Relaxed surfaces of PdRuO4 (Cmmm)

Miller indices refer to the conventional cell with roughly a = 6.4 Å, b = 6.3 Å, c = 3.1 Å. A slab's termination, or an adsorbate's site, needn't be the most stable one. Unless it was free, the lattice is the bulk crystal's, which may come from another functional.

A (100) slab with O added as an adsorbate (25 O, 6 Pd and 6 Ru atoms), relaxed in RPBE with the first 22 atoms held:
37
Lattice="6.3773 0 0 0 6.4719 0 0 0 23.3948" pbc="T T F"
O 0 0 5.945
O 3.189 0 5.945
O 1.594 1.949 6.944
O 4.783 1.949 6.944
O 1.594 4.523 6.944
O 4.783 4.523 6.944
Ru 1.594 0 7.075
Ru 4.783 0 7.075
Pd 0 3.236 7.077
Pd 3.189 3.236 7.077
O 0 0 8.336
O 3.189 0 8.336
O 0 3.236 9.265
O 3.189 3.236 9.265
Pd 0 0 10.447
Pd 3.189 0 10.447
O 1.594 1.324 10.447
O 4.783 1.324 10.447
Ru 1.594 3.236 10.447
Ru 4.783 3.236 10.447
O 1.594 5.148 10.447
O 4.783 5.148 10.447
O 0.027 3.236 11.632
O 3.162 3.236 11.632
O 3.311 0 12.458
O 6.255 0 12.458
Ru 4.783 0 13.607
O 4.783 1.963 13.836
O 4.783 4.509 13.836
Pd 3.199 3.236 14.263
Pd 6.367 3.236 14.263
O 1.594 1.89 14.71
O 1.594 4.582 14.71
O 3.407 0 15.011
O 6.159 0 15.011
Ru 1.594 0 15.317
O 1.594 0 17.007

A (100) slab with O added as an adsorbate (25 O, 6 Pd and 6 Ru atoms), relaxed in RPBE with the first 22 atoms held:
37
Lattice="6.3773 0 0 0 6.4719 0 0 0 23.3948" pbc="T T F"
O 0 0 5.945
O 3.189 0 5.945
O 1.594 1.949 6.944
O 4.783 1.949 6.944
O 1.594 4.523 6.944
O 4.783 4.523 6.944
Ru 1.594 0 7.075
Ru 4.783 0 7.075
Pd 0 3.236 7.077
Pd 3.189 3.236 7.077
O 0 0 8.336
O 3.189 0 8.336
O 0 3.236 9.265
O 3.189 3.236 9.265
Pd 0 0 10.447
Pd 3.189 0 10.447
O 1.594 1.324 10.447
O 4.783 1.324 10.447
Ru 1.594 3.236 10.447
Ru 4.783 3.236 10.447
O 1.594 5.148 10.447
O 4.783 5.148 10.447
O 0 3.237 11.624
O 3.189 3.236 11.633
O 3.186 -0.001 12.522
O 6.373 6.471 12.723
Pd 3.185 3.237 13.753
Pd 6.374 3.237 13.777
Ru 1.664 -0.001 13.852
Ru 4.706 0.003 13.853
O 1.594 1.951 13.924
O 4.777 1.955 13.926
O 1.594 4.518 13.926
O 4.777 4.522 13.93
O 3.186 -0.001 14.997
O 5.703 0.004 15.53
O 0.67 6.471 15.529

A (100) slab (24 O, 6 Pd and 6 Ru atoms), relaxed in RPBE with the first 22 atoms held:
36
Lattice="6.3773 0 0 0 6.4719 0 0 0 23.3948" pbc="T T F"
O 0 0 5.945
O 3.189 0 5.945
O 1.594 1.949 6.944
O 4.783 1.949 6.944
O 1.594 4.523 6.944
O 4.783 4.523 6.944
Ru 1.594 0 7.075
Ru 4.783 0 7.075
Pd 0 3.236 7.077
Pd 3.189 3.236 7.077
O 0 0 8.336
O 3.189 0 8.336
O 0 3.236 9.265
O 3.189 3.236 9.265
Pd 0 0 10.447
Pd 3.189 0 10.447
O 1.594 1.324 10.447
O 4.783 1.324 10.447
Ru 1.594 3.236 10.447
Ru 4.783 3.236 10.447
O 1.594 5.148 10.447
O 4.783 5.148 10.447
O 0.019 3.236 11.636
O 3.17 3.236 11.636
O 3.327 0 12.447
O 6.239 0 12.447
Ru 4.783 0 13.629
O 4.783 1.949 13.942
O 4.783 4.523 13.942
Pd 0.012 3.236 14.346
Pd 3.176 3.236 14.346
O 1.594 1.94 14.838
O 1.594 4.532 14.838
O 3.364 0 15
O 6.202 0 15
Ru 1.594 0 15.163

A (100) slab with Cl added as an adsorbate (1 Cl, 24 O, 6 Pd and 6 Ru atoms), relaxed in RPBE with the first 22 atoms held:
37
Lattice="6.3773 0 0 0 6.4719 0 0 0 23.3948" pbc="T T F"
O 0 0 5.945
O 3.189 0 5.945
O 1.594 1.949 6.944
O 4.783 1.949 6.944
O 1.594 4.523 6.944
O 4.783 4.523 6.944
Ru 1.594 0 7.075
Ru 4.783 0 7.075
Pd 0 3.236 7.077
Pd 3.189 3.236 7.077
O 0 0 8.336
O 3.189 0 8.336
O 0 3.236 9.265
O 3.189 3.236 9.265
Pd 0 0 10.447
Pd 3.189 0 10.447
O 1.594 1.324 10.447
O 4.783 1.324 10.447
Ru 1.594 3.236 10.447
Ru 4.783 3.236 10.447
O 1.594 5.148 10.447
O 4.783 5.148 10.447
O 0 3.236 11.603
O 3.189 3.236 11.701
O 0 0 12.517
O 3.184 0 12.526
Ru 1.58 0 13.804
Ru 4.79 0 13.773
O 1.564 1.929 13.798
O 4.811 1.924 13.791
Pd -0.001 3.236 13.792
Pd 3.19 3.236 13.796
O 1.564 4.543 13.798
O 4.811 4.548 13.791
O 0.01 0 14.942
O 3.178 0 14.891
Cl 3.193 3.236 16.106

A (100) slab with Cl added as an adsorbate (1 Cl, 24 O, 6 Pd and 6 Ru atoms), relaxed in RPBE with the first 22 atoms held:
37
Lattice="6.3773 0 0 0 6.4719 0 0 0 23.3948" pbc="T T F"
O 0 0 5.945
O 3.189 0 5.945
O 1.594 1.949 6.944
O 4.783 1.949 6.944
O 1.594 4.523 6.944
O 4.783 4.523 6.944
Ru 1.594 0 7.075
Ru 4.783 0 7.075
Pd 0 3.236 7.077
Pd 3.189 3.236 7.077
O 0 0 8.336
O 3.189 0 8.336
O 0 3.236 9.265
O 3.189 3.236 9.265
Pd 0 0 10.447
Pd 3.189 0 10.447
O 1.594 1.324 10.447
O 4.783 1.324 10.447
Ru 1.594 3.236 10.447
Ru 4.783 3.236 10.447
O 1.594 5.148 10.447
O 4.783 5.148 10.447
O 0 3.236 11.632
O 3.188 3.236 11.636
O 0 0 12.576
O 3.188 0 12.566
Ru 1.65 0 13.79
Ru 4.723 0 13.791
Pd 3.187 3.236 13.844
Pd 6.376 3.236 13.828
O 1.591 1.93 13.976
O 4.783 1.93 13.978
O 1.591 4.542 13.976
O 4.783 4.542 13.978
O 3.187 0 14.963
O 6.374 0 15.074
Cl 6.376 0 16.78

A (100) slab (24 O, 6 Pd and 6 Ru atoms), relaxed in RPBE with the first 22 atoms held:
36
Lattice="6.3773 0 0 0 6.4719 0 0 0 23.3948" pbc="T T F"
O 0 0 5.945
O 3.189 0 5.945
O 1.594 1.949 6.944
O 4.783 1.949 6.944
O 1.594 4.523 6.944
O 4.783 4.523 6.944
Ru 1.594 0 7.075
Ru 4.783 0 7.075
Pd 0 3.236 7.077
Pd 3.189 3.236 7.077
O 0 0 8.336
O 3.189 0 8.336
O 0 3.236 9.265
O 3.189 3.236 9.265
Pd 0 0 10.447
Pd 3.189 0 10.447
O 1.594 1.324 10.447
O 4.783 1.324 10.447
Ru 1.594 3.236 10.447
Ru 4.783 3.236 10.447
O 1.594 5.148 10.447
O 4.783 5.148 10.447
O 0 3.236 11.63
O 3.189 3.236 11.629
O 0 0 12.564
O 3.188 0 12.564
Ru 1.589 0 13.833
Ru 4.787 0 13.822
Pd 0 3.236 13.823
Pd 3.189 3.236 13.821
O 1.593 1.949 13.949
O 1.593 4.523 13.949
O 4.784 1.947 13.951
O 4.784 4.525 13.951
O 3.184 0 14.945
O 0.006 0 14.971
